Relaxed crystal structures

RhIrAl6 (P-6m2), relaxed in r2SCAN:
{"group": "P-6m2", "cell": {"a": 4.263, "c": 7.748}, "sites": [["Rh", "1c", "1/3", "2/3", 0], ["Ir", "1f", "2/3", "1/3", 0.5], ["Al", "1a", 0, 0, 0], ["Al", "1b", 0, 0, 0.5], ["Al", "2h", "1/3", "2/3", 0.329], ["Al", "2i", "2/3", "1/3", 0.1704]]}

RuRhAl5Si (P-6m2), relaxed in r2SCAN:
{"group": "P-6m2", "cell": {"a": 4.204, "c": 7.796}, "sites": [["Rh", "1c", "1/3", "2/3", 0], ["Ru", "1f", "2/3", "1/3", 0.5], ["Al", "1a", 0, 0, 0], ["Si", "1b", 0, 0, 0.5], ["Al", "2h", "1/3", "2/3", 0.3303], ["Al", "2i", "2/3", "1/3", 0.1696]]}

CoRhAl6 (P-6m2), relaxed in r2SCAN:
{"group": "P-6m2", "cell": {"a": 4.19, "c": 7.632}, "sites": [["Rh", "1c", "1/3", "2/3", 0], ["Co", "1f", "2/3", "1/3", 0.5], ["Al", "1a", 0, 0, 0], ["Al", "1b", 0, 0, 0.5], ["Al", "2h", "1/3", "2/3", 0.3331], ["Al", "2i", "2/3", "1/3", 0.1782]]}

Mg2RhSb (F-43m), relaxed in r2SCAN:
{"group": "F-43m", "cell": {"a": 6.587}, "sites": [["Sb", "4a", 0, 0, 0], ["Mg", "4b", 0.5, 0.5, 0.5], ["Rh", "4c", 0.25, 0.25, 0.25], ["Mg", "4d", 0.75, 0.75, 0.75]]}

Mg2RhSb (Fm-3m), relaxed in r2SCAN:
{"group": "Fm-3m", "cell": {"a": 6.637}, "sites": [["Sb", "4a", 0, 0, 0], ["Rh", "4b", 0.5, 0.5, 0.5], ["Mg", "8c", 0.25, 0.25, 0.25]]}

CoRhAl6 (P31m), relaxed in r2SCAN:
{"group": "P31m", "cell": {"a": 7.252, "c": 7.624}, "sites": [["Rh", "3c", 0.3326, 0, 0], ["Co", "3c", 0.6676, 0, 0.5], ["Al", "1a", 0, 0, 0.0356], ["Al", "2b", "1/3", "2/3", 0.982], ["Al", "1a", 0, 0, 0.532], ["Al", "2b", "1/3", "2/3", 0.4834], ["Al", "3c", 0.3103, 0, 0.3333], ["Al", "3c", 0.3534, 0, 0.6666], ["Al", "3c", 0.648, 0, 0.1782], ["Al", "3c", 0.6876, 0, 0.8219]]}

MgNiRhAl5 (P31m), relaxed in r2SCAN:
{"group": "P31m", "cell": {"a": 7.43, "c": 7.514}, "sites": [["Rh", "3c", 0.3365, 0, 0], ["Ni", "3c", 0.6798, 0, 0.5118], ["Al", "1a", 0, 0, 0.0465], ["Al", "2b", "1/3", "2/3", 0.9856], ["Mg", "1a", 0, 0, 0.6346], ["Mg", "2b", "1/3", "2/3", 0.4391], ["Al", "3c", 0.2287, 0, 0.334], ["Al", "3c", 0.3661, 0, 0.657], ["Al", "3c", 0.6242, 0, 0.1889], ["Al", "3c", 0.6814, 0, 0.8323]]}

RhPdBeAl5 (P-6m2), relaxed in r2SCAN:
{"group": "P-6m2", "cell": {"a": 4.19, "c": 7.717}, "sites": [["Rh", "1a", 0, 0, 0], ["Pd", "1d", "1/3", "2/3", 0.5], ["Be", "1f", "2/3", "1/3", 0.5], ["Al", "1e", "2/3", "1/3", 0], ["Al", "2g", 0, 0, 0.3335], ["Al", "2h", "1/3", "2/3", 0.1707]]}

RhAl3 (Cmcm), relaxed in r2SCAN:
{"group": "Cmcm", "cell": {"a": 2.987, "b": 9.499, "c": 8.344}, "sites": [["Rh", "4c", 0, 0.2413, 0.25], ["Al", "4c", 0, 0.9623, 0.25], ["Al", "8f", 0, 0.3651, 0.5341]]}

CoRhGa6 (Cmmm), relaxed in r2SCAN:
{"group": "Cmmm", "cell": {"a": 8.894, "b": 9.025, "c": 6.504}, "sites": [["Rh", "4g", 0.3397, 0, 0], ["Co", "4j", 0, 0.1572, 0.5], ["Ga", "4e", 0.25, 0.25, 0], ["Ga", "4f", 0.25, 0.25, 0.5], ["Ga", "8o", 0.1487, 0, 0.2719], ["Ga", "8n", 0, 0.3531, 0.2631]]}
